Relaxed structures: Fm-3m VN(100) on P63/mmc ZrNi3(10-10)

8 cells of VN(100) on 3 of ZrNi3(10-10), with [01-3] along [1-213]; the film is strained by +4.3% and −4.3% in the plane and +0.3% along its normal. The learned potential PET-MAD placed the film on the substrate, for up to three pairs of terminations. DFT then relaxed up to 6 Å on each side of the interface, with the rest of the substrate held and the rest of the film rigid, and the same atoms of each slab alone.

The interface (48 N, 54 Ni, 48 V and 18 Zr atoms), relaxed in r2SCAN+rVV10:
168
Lattice="4.2634 5.2483 0 -8.5268 5.2483 0 0 0 38.4" pbc="T T F"
Ni -3.198 4.02 7.018
Ni 1.065 4.02 7.018
Ni -7.46 6.475 7.017
Ni -3.197 6.475 7.017
Ni 1.067 6.475 7.017
Ni -3.198 9.268 7.018
Ni -5.33 5.249 7.626
Ni -1.067 5.249 7.626
Ni 3.196 5.249 7.626
Zr -1.065 2.625 7.722
Zr -5.328 7.873 7.722
Zr -1.065 7.873 7.722
Zr -7.462 5.248 9.215
Zr -3.198 5.248 9.215
Zr 1.065 5.248 9.215
Ni -3.197 2.625 9.347
Ni 1.066 2.625 9.347
Ni -3.197 7.873 9.347
Ni -1.066 1.412 10.049
Ni -5.33 3.836 10.049
Ni -1.066 3.836 10.049
Ni -5.33 6.66 10.049
Ni -1.066 6.66 10.049
Ni -5.33 9.085 10.049
Ni 1.066 1.402 11.461
Ni -3.198 3.847 11.462
Ni 1.065 3.847 11.462
Ni -3.197 6.651 11.461
Ni 1.066 6.651 11.461
Ni -3.198 9.096 11.462
Ni -1.066 2.624 12.164
Ni -5.329 7.872 12.164
Ni -1.066 7.872 12.164
Zr -5.329 5.248 12.265
Zr -1.066 5.248 12.265
Zr 3.198 5.248 12.265
Zr -3.198 2.624 13.78
Zr 1.066 2.624 13.78
Zr -3.198 7.872 13.78
Ni -7.461 5.248 13.882
Ni -3.198 5.248 13.882
Ni 1.066 5.248 13.882
Ni -1.063 1.247 14.622
Ni -5.326 4.021 14.594
Ni -1.065 4.001 14.62
Ni 3.198 4.037 14.604
Ni -5.332 6.476 14.595
Ni -1.066 6.462 14.601
Ni 1.037 4.05 15.972
Ni -3.161 4.055 15.975
Ni -7.493 6.438 15.978
Ni -3.195 6.501 16.017
Ni 1.101 6.453 15.971
Ni -3.201 9.244 16.02
Ni -5.328 5.248 16.688
Ni -1.058 5.244 16.723
Ni 3.197 5.258 16.73
Zr -5.454 7.888 16.846
Zr -0.945 7.863 16.841
Zr -1.056 2.627 16.964
Ni -3.202 7.87 18.244
Zr -3.176 5.223 18.326
Zr -7.46 5.258 18.347
Zr 1.061 5.257 18.256
Ni -5.181 6.542 18.947
Ni -5.479 3.941 18.971
Ni -1.141 1.121 19.203
Ni 0.989 2.548 19.175
Ni -3.116 2.729 19.184
Ni -0.988 4.123 19.236
Ni -1.106 6.758 19.237
Ni -5.274 8.998 19.259
V -3.266 7.762 20.687
N -6.658 4.58 20.826
N -3.996 5.973 20.79
N 0.799 2.056 21.043
N -0.297 4.543 20.998
N 2.411 5.975 20.977
N -2.992 3.243 21.058
N -1.409 7.192 21.104
N -5.036 8.608 21.133
V -1.111 2.582 21.222
V -4.655 4.197 21.191
V 1.623 4.185 21.25
V -8.503 5.254 21.218
V -2.095 5.348 21.235
V 0.476 6.429 21.244
V -6.017 6.499 21.191
V -6.61 4.736 22.929
V -3.981 5.993 23.005
V 0.726 1.929 23.12
V -2.984 3.122 23.116
V -0.243 4.703 23.075
V 2.403 6.028 23.091
N -3.195 7.947 23.131
N -0.007 0.004 23.166
N -1.067 2.714 23.198
N -4.802 3.986 23.158
N 1.621 4 23.18
N -2.165 5.246 23.175
N -5.877 6.614 23.163
N 0.462 6.576 23.196
V -5.02 8.405 23.226
V -1.478 7.202 23.263
N -6.648 4.659 25.128
N -3.975 6.015 25.134
N 0.796 2.039 25.178
N -2.946 3.328 25.177
N -0.246 4.697 25.161
V -2.129 5.312 25.237
N 2.457 6.021 25.159
N -1.336 7.26 25.23
N -5.089 8.55 25.213
V 0.032 0.131 25.277
V -1.003 2.848 25.334
V -4.739 4.167 25.304
V 1.64 4.166 25.308
V -5.863 6.571 25.284
V 0.615 6.625 25.305
V -3.153 8.078 25.271
V 0.694 1.814 27.231
N -1.171 2.47 27.231
V -3.036 3.126 27.231
N -4.902 3.782 27.231
N 1.493 3.782 27.231
V -6.767 4.438 27.231
V -0.372 4.438 27.231
N -2.237 5.094 27.231
V -4.102 5.75 27.231
V 2.293 5.75 27.231
N -5.968 6.406 27.231
N 0.428 6.406 27.231
V -1.438 7.062 27.231
N -3.303 7.718 27.231
V -5.168 8.374 27.231
N -4.369 10.342 27.231
N 0.739 1.907 29.256
N -2.992 3.219 29.256
N -6.722 4.531 29.256
N -0.327 4.531 29.256
N -4.058 5.843 29.256
N 2.338 5.843 29.256
N -1.393 7.155 29.256
N -5.123 8.467 29.256
V -1.114 2.601 29.369
V -4.845 3.913 29.369
V 1.551 3.913 29.369
V -2.18 5.225 29.369
V 4.215 5.225 29.369
V -5.91 6.537 29.369
V 0.485 6.537 29.369
V -3.246 7.849 29.369
V 0.621 1.677 31.167
V -3.11 2.99 31.167
V -6.84 4.302 31.167
V -0.445 4.302 31.167
V -4.175 5.614 31.167
V 2.22 5.614 31.167
V -1.511 6.926 31.167
V -5.241 8.238 31.167
N -1.216 2.392 31.415
N -4.947 3.704 31.415
N 1.449 3.704 31.415
N -2.282 5.016 31.415
N -6.012 6.329 31.415
N 0.383 6.329 31.415
N -3.348 7.641 31.415
N -4.414 10.265 31.415

The strained slab of Fm-3m VN(100) alone (48 N and 48 V atoms), relaxed in r2SCAN+rVV10:
96
Lattice="4.2634 5.2483 0 -8.5268 5.2483 0 0 0 24" pbc="T T F"
N 0.694 2.019 6.785
N -3.03 3.291 6.832
N -6.732 4.611 6.792
N -0.336 4.612 6.794
N -4.081 5.912 6.752
N 2.315 5.911 6.752
N -1.437 7.267 6.786
N -5.163 8.538 6.835
V -1.23 2.458 7.042
V -4.836 4.136 7.038
V 1.558 4.136 7.038
V -3.361 7.706 7.042
V 0.003 0.088 7.063
V -2.13 5.336 7.063
V -6.014 6.556 7.056
V 0.384 6.559 7.056
V 0.632 1.845 8.86
V -3.055 3.133 8.869
N -4.884 3.967 8.932
N 1.511 3.966 8.933
V -6.735 4.731 8.865
V -0.341 4.731 8.866
V -4.085 5.985 8.889
V 2.309 5.984 8.89
V -1.5 7.094 8.86
V -5.186 8.381 8.869
N -1.144 2.673 8.973
N -2.271 5.175 8.974
N 4.124 5.175 8.974
N -5.987 6.571 9.019
N 0.407 6.57 9.02
N -3.275 7.922 8.973
N 0.701 1.984 10.982
N -3.002 3.329 10.969
N -6.714 4.667 10.97
N -0.319 4.667 10.971
N -4.089 5.94 10.974
N 2.306 5.939 10.974
N -1.431 7.232 10.982
N -5.134 8.577 10.969
V -1.086 2.798 11.13
V -4.854 4.043 11.114
V 1.541 4.042 11.113
V -2.195 5.266 11.091
V 4.201 5.266 11.091
V -5.901 6.741 11.149
V 0.493 6.742 11.149
V -3.219 8.047 11.13
V 0.599 1.773 13.044
N -1.267 2.429 13.044
V -3.132 3.085 13.044
N -4.997 3.741 13.044
N 1.398 3.741 13.044
V -6.862 4.397 13.044
V -0.467 4.397 13.044
N -2.332 5.053 13.044
N 4.063 5.053 13.044
V -4.198 5.709 13.044
V 2.197 5.709 13.044
N -6.063 6.365 13.044
N 0.332 6.365 13.044
V -1.533 7.021 13.044
N -3.398 7.677 13.044
V -5.263 8.334 13.044
N 0.644 1.866 15.069
N -3.087 3.178 15.069
N -6.817 4.49 15.069
N -0.422 4.49 15.069
N -4.153 5.803 15.069
N 2.242 5.802 15.069
N -1.488 7.115 15.069
N -5.219 8.427 15.069
V -1.21 2.56 15.182
V -4.94 3.872 15.182
V 1.455 3.872 15.182
V -2.275 5.184 15.182
V 4.12 5.184 15.182
V -6.006 6.497 15.182
V 0.389 6.496 15.182
V -3.341 7.809 15.182
V 0.526 1.637 16.98
V -3.205 2.949 16.98
V -0.54 4.261 16.98
V -4.271 5.573 16.98
V 2.124 5.573 16.98
V -1.606 6.885 16.98
V -5.337 8.197 16.98
V -2.672 9.509 16.98
N -1.311 2.352 17.228
N -5.042 3.664 17.228
N 1.353 3.664 17.228
N -2.377 4.976 17.228
N 4.018 4.976 17.228
N -6.108 6.288 17.228
N 0.288 6.288 17.228
N -3.443 7.6 17.228

The interface (48 N, 54 Ni, 48 V and 18 Zr atoms), relaxed in r2SCAN+rVV10:
168
Lattice="4.2634 5.2483 0 -8.5268 5.2483 0 0 0 38.4" pbc="T T F"
Zr -3.195 2.626 7.002
Zr 1.069 2.626 7.002
Zr -3.194 7.874 7.002
Ni -7.461 5.248 7.166
Ni -3.198 5.248 7.166
Ni 1.066 5.248 7.166
Ni -1.063 1.2 7.717
Ni -5.329 4.05 7.718
Ni -1.065 4.05 7.718
Ni 3.198 4.05 7.718
Ni -5.327 6.449 7.717
Ni -1.063 6.449 7.717
Ni -3.196 3.999 9.186
Ni 1.068 3.999 9.186
Ni -7.458 6.501 9.186
Ni -3.195 6.501 9.186
Ni 1.068 6.501 9.186
Ni -3.196 9.247 9.186
Zr -1.064 2.626 9.916
Ni -5.329 5.25 9.89
Ni -1.065 5.25 9.89
Ni 3.198 5.25 9.89
Zr -5.328 7.874 9.916
Zr -1.064 7.874 9.916
Zr -7.46 5.248 11.496
Zr -3.197 5.248 11.496
Zr 1.066 5.248 11.496
Ni -3.197 2.625 11.573
Ni 1.066 2.625 11.573
Ni -3.197 7.873 11.573
Ni -1.066 1.4 12.279
Ni -5.329 3.848 12.279
Ni -1.066 3.848 12.279
Ni -5.329 6.648 12.279
Ni -1.066 6.648 12.279
Ni -5.329 9.097 12.279
Ni 1.066 1.4 13.692
Ni -3.198 3.848 13.692
Ni 1.066 3.848 13.692
Ni -3.198 6.648 13.692
Ni 1.066 6.648 13.692
Ni -3.198 9.097 13.692
Ni -1.065 2.625 14.394
Ni -5.34 7.878 14.399
Ni -1.054 7.866 14.398
Zr -5.33 5.246 14.45
Zr -1.057 5.246 14.497
Zr 3.191 5.251 14.5
Zr -3.196 7.876 16.02
Zr -3.155 2.606 16.068
Zr 1.028 2.643 16.076
Ni -3.197 5.216 16.061
Ni -7.463 5.28 16.064
Ni 1.069 5.244 16.151
Ni -5.33 3.992 16.713
Ni -5.331 6.496 16.7
Ni 3.193 4.016 16.822
Ni -1.055 6.498 16.803
Ni -1.054 1.168 16.907
Ni -1.073 4.09 16.901
Ni -3.15 6.273 18.175
Ni -3.223 9.479 18.186
Ni -3.27 3.94 18.305
Ni 1.117 4.02 18.299
Ni 1.036 6.46 18.271
Ni -7.405 6.569 18.314
Ni -5.325 5.255 18.703
Zr -1.109 2.639 19.043
Ni -0.999 5.33 19.014
Zr -5.001 7.763 18.951
Zr -1.353 7.958 19.003
Ni 3.158 5.186 19.063
N -0.852 6.077 20.835
N 2.894 4.635 20.893
N 0.089 3.294 20.994
N -4.614 7.363 21.049
N -2.311 2.083 21.081
N -3.469 4.73 21.12
V 0.942 5.186 21.089
V -5.426 5.374 21.099
N -1.803 8.595 21.056
V -3.99 2.944 21.237
V 1.938 2.855 21.242
N -7.188 6.069 21.154
V -2.785 6.489 21.177
V -3.666 9.466 21.164
V -0.522 1.188 21.315
V -1.577 4.24 21.297
V 0.28 3.519 23.043
V -0.891 5.95 23.046
V -4.579 7.158 23.02
V -1.852 8.751 23.023
V -2.439 1.878 23.085
V 2.928 4.724 23.069
N 1.019 5.352 23.11
N -3.775 9.194 23.134
N -4.272 2.714 23.176
N 2.125 2.734 23.186
N -1.629 3.989 23.244
V -3.47 4.731 23.189
N -5.36 5.343 23.171
V -7.27 5.843 23.206
N -2.687 6.707 23.166
N -0.533 1.441 23.263
N -2.407 2.082 25.188
N 0.318 3.46 25.167
N -3.465 4.72 25.225
N 2.927 4.737 25.151
N -7.222 5.991 25.237
N -0.824 6.019 25.156
N -4.53 7.341 25.167
N -1.838 8.711 25.178
V -3.733 9.261 25.249
V -0.475 1.619 25.327
V -4.243 2.816 25.291
V 2.176 2.869 25.32
V -1.56 4.058 25.288
V -5.283 5.498 25.318
V 1.081 5.451 25.324
V -2.597 6.854 25.334
N -0.649 1.213 27.244
V -2.514 1.869 27.244
N 2.016 2.525 27.244
V 0.151 3.181 27.244
N -1.714 3.837 27.244
V -3.58 4.493 27.244
V 2.815 4.493 27.244
N -5.445 5.149 27.244
N 0.95 5.149 27.244
V -7.31 5.805 27.244
V -0.915 5.805 27.244
N -2.78 6.461 27.244
V -4.646 7.117 27.244
N -0.116 7.774 27.244
V -1.981 8.43 27.244
N -3.846 9.086 27.244
N -2.469 1.962 29.268
N 0.196 3.274 29.268
N -3.535 4.587 29.268
N 2.86 4.587 29.268
N -7.265 5.899 29.268
N -0.87 5.899 29.268
N -4.601 7.211 29.268
N -1.936 8.523 29.268
V -0.592 1.344 29.382
V 2.073 2.656 29.382
V -1.657 3.968 29.382
V -5.388 5.28 29.382
V 1.007 5.28 29.382
V -2.723 6.593 29.382
V -0.059 7.905 29.382
V -3.789 9.217 29.382
V -2.587 1.733 31.18
V 0.078 3.045 31.18
V -3.653 4.357 31.18
V 2.742 4.357 31.18
V -7.383 5.669 31.18
V -0.988 5.669 31.18
V -4.719 6.981 31.18
V -2.054 8.293 31.18
N -0.693 1.136 31.427
N 1.971 2.448 31.427
N -1.759 3.76 31.427
N -5.49 5.072 31.427
N 0.905 5.072 31.427
N -2.825 6.384 31.427
N -0.16 7.696 31.427
N -3.891 9.008 31.427
